Relaxed surfaces of Sn2Al3Nb15 (R32)

Miller indices refer to the conventional cell with roughly a = 7.4 Å, c = 45.3 Å. A slab's termination, or an adsorbate's site, needn't be the most stable one. Unless it was free, the lattice is the bulk crystal's, which may come from another functional.

A (0001) slab (6 Al, 30 Nb and 4 Sn atoms), relaxed in r2SCAN with the first 16 atoms held:
40
Lattice="7.4073 0 0 -3.7037 6.4149 0 0 0 29.1476" pbc="T T F"
Nb 5.523 0.021 11.896
Nb 0.961 1.622 11.896
Nb 4.628 4.772 11.896
Al 3.704 2.138 12.631
Nb -0.956 2.62 13.379
Nb 1.913 4.277 13.379
Nb -0.956 5.933 13.379
Al 0 0 14.127
Nb 4.664 0.517 14.862
Nb 1.819 2.117 14.862
Nb 4.628 3.781 14.862
Al 0 4.277 15.559
Nb 1.923 0.006 16.325
Nb 6.441 1.663 16.325
Nb 2.747 4.746 16.325
Al 3.704 2.138 17.076
Nb 1.605 0.178 7.607
Nb 6.451 1.301 7.607
Nb 3.055 4.936 7.607
Sn 3.704 2.138 8.082
Nb 0.8 2.579 8.975
Nb -1.87 4.432 8.975
Nb 1.07 5.818 8.975
Al 0 0 9.838
Nb 2.743 0.47 10.36
Nb 5.629 2.14 10.36
Nb 2.739 3.805 10.36
Al 0 4.277 11.211
Nb 0.992 2.669 17.843
Nb -1.888 4.221 17.843
Nb 0.896 5.939 17.843
Sn 0 0 18.448
Nb 2.684 0.571 19.359
Nb 5.57 2.039 19.359
Nb 2.856 3.804 19.359
Sn 0 4.277 20.119
Nb 0.761 1.538 20.747
Nb -2.752 4.987 20.747
Nb 1.992 6.305 20.747
Sn 3.704 2.138 21.593

A (0001) slab (12 Al, 60 Nb and 8 Sn atoms), relaxed in r2SCAN with the first 34 atoms held:
80
Lattice="7.4073 0 0 0 12.8298 0 0 0 29.8782" pbc="T T F"
Al 0 0 11.93
Al 3.704 6.415 11.93
Nb 4.628 0.495 12.627
Nb 1.819 2.159 12.627
Nb 4.664 3.76 12.627
Nb 0.924 6.91 12.627
Nb 5.523 8.574 12.627
Nb 0.961 10.175 12.627
Al 0 4.277 13.361
Al 3.704 10.692 13.361
Nb 1.913 0 14.11
Nb 6.451 1.656 14.11
Nb 2.747 4.758 14.11
Nb 5.616 6.415 14.11
Nb 2.747 8.071 14.11
Nb 6.451 11.173 14.11
Al 3.704 2.138 14.858
Al 0 8.553 14.858
Nb 0.961 2.655 15.592
Nb 5.523 4.256 15.592
Nb 0.924 5.919 15.592
Nb 4.664 9.07 15.592
Nb 1.819 10.67 15.592
Nb 4.628 12.334 15.592
Al 0 0 16.29
Al 3.704 6.415 16.29
Nb 2.747 0.47 17.056
Nb 5.627 2.144 17.056
Nb 2.737 3.801 17.056
Nb 6.451 6.885 17.056
Nb 1.923 8.559 17.056
Nb 6.441 10.216 17.056
Al 0 4.277 17.806
Al 3.704 10.692 17.806
Sn 0.019 12.824 7.478
Nb 3.012 0.662 8.271
Nb 5.366 2.273 8.296
Nb 2.743 3.434 8.324
Nb 6.735 7.06 8.346
Nb 1.583 8.744 8.317
Nb 6.46 9.911 8.295
Sn 7.402 4.274 8.832
Sn 3.706 10.699 8.861
Nb 5.53 0.128 9.691
Nb 1.062 1.564 9.704
Nb 4.501 4.715 9.7
Nb 1.829 6.576 9.705
Nb 4.766 7.958 9.695
Nb 0.833 11.133 9.705
Al 3.707 2.129 10.538
Al 7.403 8.562 10.553
Nb 6.432 2.611 11.107
Nb 1.934 4.285 11.096
Nb 6.44 5.954 11.089
Nb 2.752 9.008 11.102
Nb 5.63 10.691 11.113
Nb 2.737 12.358 11.127
Nb 0.912 1.646 18.595
Nb 4.684 4.811 18.578
Nb 1.825 6.369 18.595
Nb 4.589 8.075 18.602
Nb 0.981 11.225 18.614
Nb 5.53 12.778 18.604
Sn 3.699 2.141 19.166
Sn 0.006 8.55 19.15
Nb 6.379 2.719 20.078
Nb 1.856 4.174 20.089
Nb 6.564 5.941 20.078
Nb 2.691 9.167 20.091
Nb 5.541 10.567 20.081
Nb 2.897 12.34 20.088
Sn 0.009 0.007 20.902
Sn 3.702 6.405 20.878
Nb 0.694 10.079 21.434
Nb 4.675 0.806 21.464
Nb 2.013 2.015 21.49
Nb 4.423 3.621 21.51
Nb 0.948 7.171 21.48
Nb 5.792 8.376 21.462
Sn 7.392 4.28 22.317

A (10-14) slab (12 Al, 60 Nb and 8 Sn atoms), relaxed in r2SCAN:
80
Lattice="7.4073 0 0 0 17.3526 0 0 0 25.4429" pbc="T T F"
Nb 6.765 4.64 7.679
Sn 0.02 7.536 7.692
Nb 0.705 13.47 7.691
Nb 5.839 11.782 7.929
Al 7.403 16.224 7.924
Nb 1.617 2.946 7.976
Nb 0.964 10.622 8.107
Nb 6.371 1.799 8.185
Nb 4.546 7.101 8.648
Sn 3.724 9.897 8.734
Nb 2.841 15.856 8.689
Nb 1.81 5.33 8.915
Al 3.685 1.198 8.985
Nb 5.583 14.133 8.954
Nb 4.733 3.975 9.093
Nb 2.676 12.768 9.125
Nb 6.574 9.592 9.626
Nb 0.879 0.834 9.678
Nb 1.911 7.814 9.894
Nb 5.503 16.552 9.948
Al 7.388 3.52 10.124
Nb 6.442 6.198 10.15
Al 0.017 12.292 10.109
Nb 0.982 14.966 10.202
Nb 2.717 3.123 10.748
Nb 4.684 11.915 10.712
Nb 5.575 1.564 11.042
Nb 1.804 10.283 10.961
Sn 3.694 5.85 11.139
Al 3.695 14.607 11.085
Nb 4.66 8.604 11.251
Nb 2.717 17.297 11.32
Nb 6.437 14.309 11.837
Nb 0.894 5.501 11.914
Nb 1.923 12.638 12.137
Nb 5.531 3.86 12.221
Sn 0.018 8.27 12.184
Al 7.384 16.975 12.186
Nb 6.492 11.01 12.437
Nb 0.936 2.31 12.511
Nb 4.64 16.585 12.932
Nb 2.788 7.885 13.006
Nb 1.827 15.035 13.221
Al 3.681 1.921 13.257
Nb 5.627 6.258 13.306
Sn 3.721 10.626 13.259
Nb 4.598 13.394 13.529
Nb 2.733 4.586 13.606
Nb 6.421 1.598 14.123
Nb 0.956 10.292 14.192
Sn 7.398 13.046 14.304
Al 7.399 4.289 14.358
Nb 1.872 17.332 14.401
Nb 5.508 8.613 14.482
Nb 0.981 6.981 14.731
Nb 6.421 15.772 14.695
Nb 4.686 3.93 15.24
Al 3.721 6.603 15.333
Nb 2.739 12.697 15.293
Al 3.685 15.376 15.319
Nb 1.799 2.344 15.495
Nb 5.615 11.082 15.549
Nb 4.582 0.709 15.765
Nb 2.871 9.303 15.817
Nb 6.379 6.127 16.317
Nb 1.029 14.92 16.35
Al 7.388 0.344 16.458
Nb 1.879 4.763 16.488
Nb 5.514 13.565 16.527
Sn 0.02 8.998 16.709
Nb 6.544 3.04 16.754
Nb 0.842 11.794 16.795
Nb 4.668 8.274 17.336
Nb 2.667 17.097 17.258
Al 3.699 2.672 17.518
Nb 2.135 7.114 17.514
Nb 5.321 15.95 17.467
Nb 4.408 5.425 17.752
Sn 3.723 11.359 17.751
Nb 3.061 14.255 17.764

A (01-12) slab (12 Al, 60 Nb and 8 Sn atoms), relaxed in r2SCAN with the first 30 atoms held:
80
Lattice="7.4073 0 0 0 15.6922 0 0 0 27.1242" pbc="T T F"
Nb 4.664 6.5 11.412
Nb 6.534 14.443 11.352
Al 0 5.652 11.709
Sn 3.704 13.577 11.731
Nb 2.747 4.801 11.968
Nb 0.903 12.622 12.057
Nb 1.849 0.129 12.295
Nb 1.923 7.768 12.302
Nb 2.808 10.862 12.547
Nb 0.924 3.058 12.681
Sn 0 9.941 12.924
Al 3.704 2.252 12.968
Nb 6.451 1.387 13.211
Nb 4.572 9.036 13.184
Nb 5.616 4.35 13.562
Nb 5.601 12.196 13.562
Nb 6.451 7.312 13.913
Nb 4.572 15.356 13.94
Al 3.704 6.447 14.156
Sn 0 14.45 14.201
Nb 0.924 5.641 14.443
Nb 2.808 13.53 14.577
Nb 1.923 0.931 14.822
Nb 1.849 8.57 14.829
Nb 0.903 11.769 15.067
Nb 2.747 3.898 15.156
Al 0 3.047 15.416
Sn 3.704 10.815 15.393
Nb 4.664 2.199 15.712
Nb 6.534 9.948 15.772
Nb 1.39 5.789 7.615
Sn 3.831 0.387 7.938
Nb 2.653 9.056 8.01
Nb 1.067 1.507 8.056
Al 7.316 8.132 8.075
Nb 4.463 7.442 8.452
Nb 6.646 15.392 8.501
Nb 5.797 2.519 8.649
Nb 5.388 10.225 8.653
Nb 6.419 5.702 9.049
Sn 0.094 12.591 9.06
Nb 4.727 13.513 9.065
Al 3.679 4.769 9.253
Nb 2.941 11.686 9.633
Nb 0.933 3.92 9.652
Nb 1.815 14.895 9.704
Nb 1.834 6.919 9.783
Nb 0.982 9.98 10.069
Nb 2.798 2.169 10.186
Al 0.036 1.352 10.58
Al 3.703 9.108 10.55
Nb 6.404 8.258 10.701
Nb 4.729 0.533 10.813
Nb 5.557 3.462 11.018
Nb 5.534 11.303 10.991
Nb 5.594 5.212 16.093
Nb 5.552 13.14 16.121
Nb 4.734 8.174 16.345
Nb 6.41 0.458 16.38
Al 0.044 7.332 16.537
Al 3.697 15.319 16.57
Nb 2.808 6.484 16.955
Nb 0.974 14.498 17.039
Nb 1.869 1.755 17.403
Nb 0.874 4.783 17.425
Nb 1.879 9.511 17.401
Nb 2.863 12.715 17.475
Al 3.744 3.917 17.851
Nb 6.437 3.034 18.048
Nb 4.755 10.821 18.042
Sn 0.104 11.824 18.055
Nb 5.804 6.222 18.465
Nb 5.324 14.11 18.47
Nb 4.542 1.25 18.648
Nb 6.732 8.972 18.654
Al 7.277 0.518 19.01
Nb 1.103 7.201 19.064
Nb 2.684 15.229 19.11
Sn 3.868 8.307 19.277
Nb 2.606 10.93 19.528

A (01-15) slab (12 Al, 60 Nb and 8 Sn atoms), relaxed in r2SCAN with the first 35 atoms held:
80
Lattice="7.4073 0 0 3.7037 18.5004 0 0 0 25.2319" pbc="T T F"
Nb 2.737 0.876 11.226
Nb 4.69 2.669 11.219
Al 7.407 1.764 11.272
Nb 6.534 4.523 11.341
Sn 3.704 5.466 11.273
Nb 8.311 6.475 11.284
Nb 6.451 12.1 11.306
Nb 10.155 15.733 11.273
Al 7.407 16.622 11.313
Nb 4.664 17.52 11.316
Nb 2.808 8.298 11.41
Sn 7.407 9.291 11.362
Nb 4.572 10.232 11.418
Al 3.704 12.996 11.365
Nb 8.331 13.852 11.364
Nb 1.768 3.627 12.607
Nb 5.472 7.424 12.644
Nb 5.616 14.775 12.625
Nb 9.331 18.419 12.578
Nb 9.331 11.132 12.672
Nb 0.868 0.819 13.832
Nb 6.512 2.753 13.841
Sn 3.704 1.759 13.889
Nb 2.831 6.528 13.909
Nb 4.664 12.031 13.935
Al 7.407 12.929 13.938
Nb 8.331 15.699 13.887
Al 3.704 16.554 13.885
Nb 6.451 17.451 13.945
Nb 4.607 4.576 13.966
Sn 7.407 5.584 13.977
Nb 8.394 8.381 14.031
Al 3.704 9.287 13.979
Nb 6.441 10.174 14.025
Nb 10.155 13.818 13.977
Nb 2.394 11.685 7.536
Nb 9.212 18.442 7.503
Nb 5.131 14.345 7.552
Sn 7.39 5.468 8.561
Sn 3.744 9.232 8.563
Al 3.698 1.751 8.67
Nb 6.65 10.16 8.736
Al 7.447 12.97 8.679
Nb 8.294 15.815 8.743
Al 3.72 16.62 8.695
Nb 0.837 0.856 8.798
Nb 6.425 2.583 8.788
Nb 4.548 4.558 8.769
Nb 2.808 6.393 8.788
Nb 8.302 8.328 8.846
Nb 6.542 17.527 8.786
Nb 4.728 12.007 8.943
Nb 10.155 13.915 8.94
Nb 1.827 3.556 9.851
Nb 5.557 7.368 9.876
Nb 5.591 14.812 9.939
Nb 9.275 11.121 9.965
Nb 9.257 18.431 9.951
Nb 5.588 14.761 15.295
Nb 9.285 18.416 15.295
Nb 1.842 3.672 15.366
Nb 5.498 7.482 15.402
Nb 9.27 11.102 15.386
Nb 10.145 15.626 16.307
Nb 4.721 17.542 16.31
Nb 4.612 2.701 16.402
Nb 2.784 8.391 16.42
Nb 6.489 12.08 16.41
Nb 2.939 0.891 16.509
Nb 6.507 4.642 16.461
Nb 8.265 6.496 16.475
Al 7.393 9.272 16.542
Nb 4.589 10.143 16.45
Al 3.738 12.953 16.542
Nb 8.23 13.795 16.467
Al 7.436 16.592 16.558
Sn 7.452 1.812 16.696
Sn 3.679 5.541 16.698
Nb 5.108 15.216 17.696
Nb 9.765 17.878 17.713

A (10-11) slab (12 Al, 60 Nb and 8 Sn atoms), relaxed in r2SCAN with the first 29 atoms held:
80
Lattice="7.4073 0 0 -3.7037 15.2489 0 0 0 27.4696" pbc="T T F"
Nb 1.849 11.546 11.551
Nb 0.924 5.637 11.819
Al 3.704 9.333 11.796
Nb -0.873 13.189 11.856
Nb 5.616 7.175 12.101
Nb 6.534 1.161 12.347
Al 3.704 5.016 12.407
Nb 0.924 8.712 12.384
Nb 1.849 2.803 12.651
Sn 3.704 0.522 13.044
Nb -0.957 4.324 12.98
Nb -2.717 11.757 13.04
Nb 1.768 13.406 13.392
Nb 2.747 7.407 13.742
Al 0 11.135 13.7
Nb -2.8 15.03 13.728
Nb -1.885 8.946 14.032
Nb 4.572 3.043 14.344
Al 0 6.734 14.324
Nb 2.737 10.458 14.276
Nb 1.923 4.558 14.637
Sn 0 2.32 14.949
Nb 4.664 6.079 14.938
Nb -0.895 13.618 14.889
Nb 5.601 0 15.277
Nb 0.961 9.17 15.616
Sn 3.704 12.929 15.606
Nb 2.808 1.631 15.666
Nb -1.78 10.691 15.917
Nb -0.983 6.67 7.633
Nb 1.671 7.793 7.858
Al 3.732 5.754 8.119
Nb -0.603 9.431 8.137
Nb 1.016 2.189 8.236
Nb 5.722 3.455 8.404
Sn 3.765 1.248 8.525
Nb 0.817 5.194 8.707
Nb 2.773 12.881 8.805
Nb -2.026 14.206 8.97
Sn -0.011 12.097 9.213
Nb 6.669 0.735 9.321
Nb 4.756 8.305 9.286
Nb 1.845 9.708 9.589
Nb 2.748 3.816 9.894
Nb 4.512 11.456 9.912
Al 0.003 7.569 10.025
Nb 5.606 5.368 10.159
Nb 2.746 6.975 10.425
Nb 1.01 14.549 10.499
Al 0.025 3.198 10.586
Nb 1.813 0.9 10.758
Nb 4.718 2.578 11.091
Nb -0.958 10.013 11.091
Sn 3.726 13.867 11.29
Al 3.713 8.514 16.186
Nb -1.003 4.745 16.324
Nb 0.938 12.242 16.251
Nb 1.885 6.347 16.571
Al 3.7 4.065 16.789
Nb 0.95 0.205 16.925
Nb -0.966 7.868 16.867
Nb 5.51 1.848 17.264
Sn 0.016 14.749 17.351
Nb 1.015 3.456 17.538
Nb 2.835 10.864 17.546
Nb -1.781 12.523 17.894
Al 0.018 10.276 18.031
Nb 4.482 6.474 18.074
Nb 2.737 14.108 18.197
Nb 1.955 8.203 18.375
Al 0.007 5.936 18.637
Nb 4.733 9.59 18.606
Nb 2.975 2.001 18.687
Nb 5.447 3.821 18.933
Nb 2.698 5.087 19.129
Nb 0.751 12.738 19.275
Sn 0.04 1.501 19.507
Nb -1.735 14.545 19.598
Nb 4.739 0.345 19.83
Al 3.715 12.138 19.811

A (01-18) slab (18 Al, 90 Nb and 12 Sn atoms), relaxed in r2SCAN:
120
Lattice="7.4073 0 0 0 22.8164 0 0 0 28.6085" pbc="T T F"
Sn 3.648 0.478 7.489
Nb 6.4 22.317 7.711
Nb 0.782 1.239 7.982
Nb 1.667 21.351 8.41
Nb 2.734 3.083 8.458
Al 7.352 3.988 8.534
Nb 5.205 9.797 8.583
Nb 4.538 4.782 8.815
Sn 3.852 19.016 9.047
Nb 5.548 1.92 9.2
Nb 6.396 6.649 9.247
Nb 1.092 18.07 9.249
Al 3.644 7.536 9.308
Nb 1.846 12.923 9.262
Nb 6.691 19.931 9.531
Nb 0.783 8.318 9.617
Nb 5.869 16.99 9.928
Nb 4.742 21.712 9.884
Nb 2.707 10.14 9.969
Nb 1.855 5.441 10.059
Al 7.36 11.025 10.07
Al 0.016 22.622 10.242
Nb 2.736 0.61 10.342
Nb 4.64 11.865 10.344
Sn 3.778 14.696 10.634
Nb 0.943 2.468 10.722
Nb 6.629 13.731 10.678
Nb 1.899 20.47 10.807
Nb 5.562 8.951 10.889
Al 3.703 3.288 11.037
Nb 0.882 15.634 11.053
Nb 6.438 4.171 11.225
Nb 2.836 17.378 11.441
Nb 4.612 5.978 11.549
Nb 1.811 12.568 11.658
Nb 5.542 1.193 11.826
Al 7.394 6.828 11.853
Sn 0.073 18.378 11.864
Nb 2.718 7.703 12.028
Nb 4.65 19.214 11.952
Nb 0.889 9.534 12.362
Nb 6.455 21.076 12.37
Nb 5.578 16.246 12.452
Al 3.729 21.928 12.602
Nb 1.838 4.766 12.663
Sn 3.692 10.438 12.705
Nb 6.499 11.396 12.793
Nb 0.97 22.793 12.878
Nb 4.639 13.226 13.142
Nb 2.767 1.772 13.249
Al 0.016 2.671 13.488
Nb 5.499 8.273 13.518
Sn 0.003 14.143 13.467
Nb 1.983 19.84 13.496
Nb 2.851 15.038 13.567
Nb 4.658 3.562 13.723
Nb 6.442 5.372 14.071
Nb 0.994 16.829 14.116
Al 3.722 17.704 14.247
Nb 5.587 0.558 14.304
Nb 1.787 11.966 14.304
Al 3.722 6.227 14.362
Nb 0.994 7.103 14.492
Nb 6.442 18.56 14.538
Nb 4.658 20.37 14.885
Nb 2.851 8.894 15.041
Nb 1.983 4.092 15.112
Sn 0.003 9.789 15.141
Nb 5.499 15.658 15.09
Al 0.016 21.261 15.12
Nb 2.767 22.16 15.36
Nb 4.639 10.706 15.467
Nb 0.97 1.139 15.73
Nb 6.499 12.536 15.815
Sn 3.692 13.493 15.904
Nb 1.838 19.166 15.945
Al 3.729 2.004 16.006
Nb 6.455 2.856 16.238
Nb 5.578 7.686 16.156
Nb 0.889 14.398 16.246
Nb 2.718 16.229 16.58
Nb 4.65 4.718 16.657
Sn 0.073 5.554 16.745
Al 7.394 17.104 16.756
Nb 5.542 22.739 16.782
Nb 1.811 11.364 16.951
Nb 4.612 17.954 17.059
Nb 2.836 6.554 17.167
Nb 6.438 19.761 17.384
Nb 0.882 8.298 17.556
Al 3.703 20.644 17.571
Nb 5.562 14.981 17.72
Nb 1.899 3.462 17.801
Nb 6.629 10.201 17.93
Nb 0.943 21.463 17.887
Sn 3.778 9.236 17.975
Nb 2.736 0.505 18.266
Nb 4.64 12.067 18.264
Al 0.016 1.31 18.367
Al 7.36 12.907 18.539
Nb 1.855 18.49 18.549
Nb 2.707 13.792 18.639
Nb 4.742 2.22 18.725
Nb 5.869 6.942 18.68
Nb 0.783 15.614 18.991
Nb 6.691 4.001 19.077
Nb 1.846 11.009 19.347
Al 3.644 16.395 19.3
Nb 1.092 5.862 19.36
Nb 6.396 17.282 19.362
Nb 5.548 22.012 19.408
Sn 3.852 4.915 19.562
Nb 4.538 19.15 19.794
Nb 5.205 14.135 20.026
Al 7.352 19.944 20.074
Nb 1.667 2.581 20.198
Nb 2.734 20.849 20.151
Nb 0.782 22.693 20.627
Nb 6.4 1.615 20.898
Sn 3.648 0.638 21.119

A (0 1 -1 11) slab (18 Al, 90 Nb and 12 Sn atoms), relaxed in r2SCAN with the first 53 atoms held:
120
Lattice="7.4073 0 0 3.7037 27.9501 0 0 0 27.8178" pbc="T T F"
Al 3.704 2.683 11.651
Nb 6.441 23.639 11.75
Sn 7.407 10.489 11.937
Nb 5.552 20.708 11.897
Nb 0.961 3.514 11.99
Nb 6.512 17.48 12.088
Nb 1.913 0.479 12.176
Nb 2.808 11.428 12.265
Sn 3.704 18.419 12.415
Nb 4.664 25.394 12.363
Nb 1.849 8.2 12.456
Nb 2.737 5.269 12.602
Al 7.407 26.225 12.702
Nb 8.275 19.27 12.82
Nb 9.176 16.207 12.905
Al 7.407 6.075 12.977
Nb 8.311 13.071 13.064
Nb 10.155 27.035 13.071
Nb 9.226 24.047 13.227
Nb 4.69 6.934 13.268
Nb 10.154 21.044 13.416
Nb 5.627 3.875 13.497
Sn 3.704 14.002 13.452
Nb 4.628 0.863 13.692
Nb 6.534 14.902 13.742
Al 7.407 21.853 13.807
Nb 5.601 11.755 13.909
Al 7.407 1.657 14.011
Nb 6.534 8.607 14.075
Nb 4.628 22.647 14.126
Nb 5.627 19.635 14.32
Nb 2.747 2.466 14.402
Sn 3.704 9.507 14.366
Nb 4.69 16.575 14.55
Nb 5.523 27.413 14.591
Nb 6.451 24.425 14.747
Nb 8.311 10.438 14.754
Al 7.407 17.435 14.84
Nb 1.768 7.302 14.913
Nb 0.868 4.24 14.998
Al 3.704 25.234 15.116
Nb 2.737 18.24 15.216
Sn 3.704 5.091 15.402
Nb 9.256 15.31 15.362
Nb 8.368 26.066 15.455
Nb 2.808 12.081 15.553
Nb 9.32 23.031 15.642
Nb 6.512 6.03 15.73
Nb 8.368 19.995 15.828
Nb 5.552 2.801 15.921
Sn 7.407 13.021 15.881
Nb 10.144 27.821 16.067
Al 3.704 20.827 16.167
Nb 2.35 2.712 7.616
Nb 4.782 27.379 7.872
Al 3.795 0.351 8.001
Nb 6.684 0.989 8.347
Nb 9.415 26.246 8.494
Nb 5.24 5.52 8.708
Sn 7.365 23.859 8.843
Nb 10.138 22.858 8.907
Nb 4.742 2.749 9.043
Al 7.466 3.682 9.219
Nb 4.456 24.646 9.41
Nb 5.355 21.793 9.5
Nb 1.855 1.485 9.727
Nb 2.775 4.478 9.721
Nb 4.673 18.493 9.825
Sn 7.428 19.447 9.923
Nb 6.427 26.401 9.958
Nb 0.85 6.22 10.348
Nb 2.933 20.283 10.382
Al 3.728 27.232 10.439
Nb 9.37 17.295 10.493
Nb 4.713 0.068 10.635
Al 3.702 7.049 10.562
Nb 2.769 13.956 10.815
Sn 7.404 14.964 10.836
Nb 9.309 25.021 10.774
Nb 6.435 7.781 11.041
Nb 5.583 4.905 11.053
Nb 8.407 21.978 11.06
Nb 6.472 1.851 11.29
Nb 4.486 15.803 11.349
Nb 5.418 12.891 11.449
Al 3.704 22.851 11.471
Nb 4.611 9.637 11.672
Nb 4.622 13.905 16.147
Al 3.708 0.658 16.344
Nb 5.419 10.629 16.369
Nb 4.478 7.708 16.469
Nb 6.434 21.617 16.533
Nb 1.008 1.523 16.748
Nb 6.473 15.695 16.731
Nb 5.599 18.614 16.842
Sn 7.402 8.545 16.984
Nb 2.762 9.57 16.998
Nb 5.62 26.434 17.04
Al 3.713 16.474 17.214
Nb 4.685 23.43 17.198
Nb 1.969 6.219 17.335
Nb 2.941 3.224 17.439
Nb 8.344 17.334 17.436
Al 7.42 24.206 17.392
Sn 7.444 4.057 17.894
Nb 10.126 25.049 17.857
Nb 4.69 5.001 17.983
Nb 9.282 22.027 18.042
Nb 2.768 19.114 18.156
Nb 5.368 1.713 18.304
Nb 8.152 26.815 18.416
Al 7.48 19.884 18.564
Nb 4.613 20.764 18.787
Nb 2.731 0.64 18.906
Sn 3.663 27.592 18.969
Nb 5.675 25.201 19.315
Nb 6.655 22.47 19.464
Al 3.784 23.179 19.838
Nb 8.515 24.017 19.961
Nb 9.386 21.142 20.33

A (11-26) slab (24 Al, 120 Nb and 16 Sn atoms), relaxed in r2SCAN with the first 58 atoms held:
160
Lattice="12.8298 0 0 4.2766 16.8174 0 0 0 28.2941" pbc="T T F"
Nb 3.795 5.567 11.699
Nb 13.312 5.567 11.699
Nb 10.194 10.35 11.952
Nb 6.981 10.298 12.059
Al 6.415 4.474 12.228
Sn 8.553 12.81 12.192
Nb 8.622 0.377 12.276
Nb 4.282 8.575 12.257
Nb 10.078 15.35 12.441
Nb 7.015 15.34 12.461
Nb 9.049 3.408 12.734
Nb 12.313 3.392 12.767
Nb 14.9 9.918 12.832
Al 10.692 5.818 12.887
Sn 12.83 14.3 12.923
Nb 6.409 1.654 12.987
Nb 9.023 8.212 12.996
Nb 12.354 8.217 12.987
Nb 5.841 13.157 13.368
Nb 15.542 13.157 13.368
Nb 4.298 3.014 13.537
Al 2.138 7.103 13.517
Nb 12.817 11.375 13.458
Sn 4.277 15.658 13.589
Nb 1.669 1.291 13.726
Nb 11.167 1.296 13.717
Nb 8.058 6.07 14.04
Nb 4.793 6.054 14.073
Al 6.415 8.465 14.186
Al 4.277 0.196 14.254
Nb 2.138 4.304 14.274
Nb 10.692 12.719 14.26
Nb 4.89 10.917 14.391
Nb 7.953 10.907 14.411
Nb 11.189 15.995 14.721
Nb 12.809 5.676 14.843
Nb 8.566 14.177 14.832
Nb 14.402 15.942 14.828
Al 8.553 1.558 14.922
Sn 10.692 9.82 14.85
Nb 6.897 3.936 15.024
Nb 10.21 3.936 15.024
Nb 3.779 8.719 15.277
Nb 13.396 8.667 15.384
Sn 14.968 11.179 15.517
Al 12.83 2.843 15.553
Nb 10.697 6.944 15.582
Nb 6.483 15.563 15.602
Nb 3.663 13.719 15.766
Nb 13.43 13.709 15.786
Nb 2.634 1.777 16.059
Nb 5.898 1.76 16.092
Al 4.277 4.187 16.212
Nb 8.485 8.287 16.157
Sn 6.415 12.668 16.248
Nb 12.824 0.023 16.312
Nb 2.608 6.581 16.321
Nb 5.939 6.586 16.312
Nb 4.229 9.456 7.632
Nb 8.049 9.38 7.675
Al 6.28 11.707 7.654
Nb 4.933 14.123 7.838
Nb 2.183 7.343 7.871
Nb 7.848 14.041 7.884
Nb 10.77 16.04 7.865
Sn 10.688 13.052 8.119
Nb 6.707 2.196 8.191
Nb 4.428 0.385 8.314
Al 8.354 4.781 8.327
Nb 10.13 2.551 8.381
Nb 12.941 8.824 8.405
Nb 9.885 7.215 8.45
Nb 6.941 7.321 8.483
Sn 14.923 14.556 8.663
Nb 13.337 11.854 8.77
Nb 3.786 12.143 8.832
Al 12.785 6.058 8.913
Nb 10.746 10.118 9.036
Nb 12.046 0.318 9.103
Nb 9.1 0.36 9.139
Nb 2.195 2.018 9.114
Nb 2.597 5.021 9.446
Nb 5.827 5.063 9.537
Nb 8.539 11.553 9.471
Al 4.25 7.462 9.621
Nb 5.869 9.785 9.611
Sn 6.317 15.93 9.558
Nb 12.888 3.188 9.691
Nb 2.639 9.88 9.688
Nb 9.063 14.812 9.977
Nb 12.321 14.815 9.99
Nb 10.698 4.614 10.159
Nb 6.427 13.011 10.157
Nb 4.798 2.899 10.335
Nb 8.035 2.863 10.346
Al 8.546 8.778 10.293
Sn 6.424 0.435 10.418
Nb 11.198 7.689 10.62
Nb 14.389 7.651 10.714
Nb 8.531 5.991 10.865
Al 12.861 10.117 10.9
Nb 4.217 14.356 10.875
Al 10.684 1.865 10.988
Nb 11.331 12.531 10.993
Nb 14.346 12.612 10.972
Nb 3.668 0.744 11.425
Nb 0.489 0.809 11.371
Nb 14.986 15.866 11.437
Nb 6.386 7.287 11.51
Al 2.153 3.196 11.629
Sn 4.291 11.454 11.578
Al 8.558 5.469 16.764
Nb 9.16 11.487 16.782
Nb 12.243 11.527 16.755
Sn 10.657 14.026 16.843
Nb 10.701 1.322 16.9
Nb 6.47 9.737 16.856
Nb 9.073 16.51 17.072
Nb 12.353 16.486 17.131
Nb 1.56 4.465 17.34
Nb 11.227 4.474 17.397
Al 12.815 6.833 17.42
Al 14.963 15.36 17.477
Nb 8.539 2.704 17.624
Nb 11.267 9.237 17.746
Nb 4.284 11.07 17.656
Nb 14.413 9.261 17.797
Nb 6.387 4.13 18.079
Nb 7.966 14.287 18.088
Nb 4.769 14.353 18.143
Sn 4.327 8.148 18.178
Nb 14.989 12.541 18.24
Al 6.442 16.714 18.168
Nb 13.399 2.266 18.301
Nb 3.812 2.361 18.382
Nb 10.183 6.949 18.583
Nb 7.183 7.009 18.633
Nb 4.242 5.288 18.742
Nb 12.849 13.997 18.758
Al 6.421 1.244 18.874
Sn 8.621 9.549 19.004
Nb 7.001 12.071 19.09
Nb 10.184 12.228 19.077
Nb 12.258 0.008 19.313
Nb 9.334 0.125 19.332
Al 10.852 2.582 19.419
Nb 9.067 4.819 19.391
Nb 1.985 6.764 19.395
Nb 10.654 15.274 19.455
Nb 12.449 5.126 19.592
Sn 12.839 11.067 19.63
Nb 5.812 9.923 19.822
Nb 12.792 8.098 19.859
Nb 2.822 10.012 19.881
Al 2.15 3.943 19.989
Nb 8.526 16.528 20.011
Nb 15.386 14.763 20.1
Nb 6.139 14.82 20.229
Sn 4.377 12.427 20.411
Al 8.647 13.843 20.707
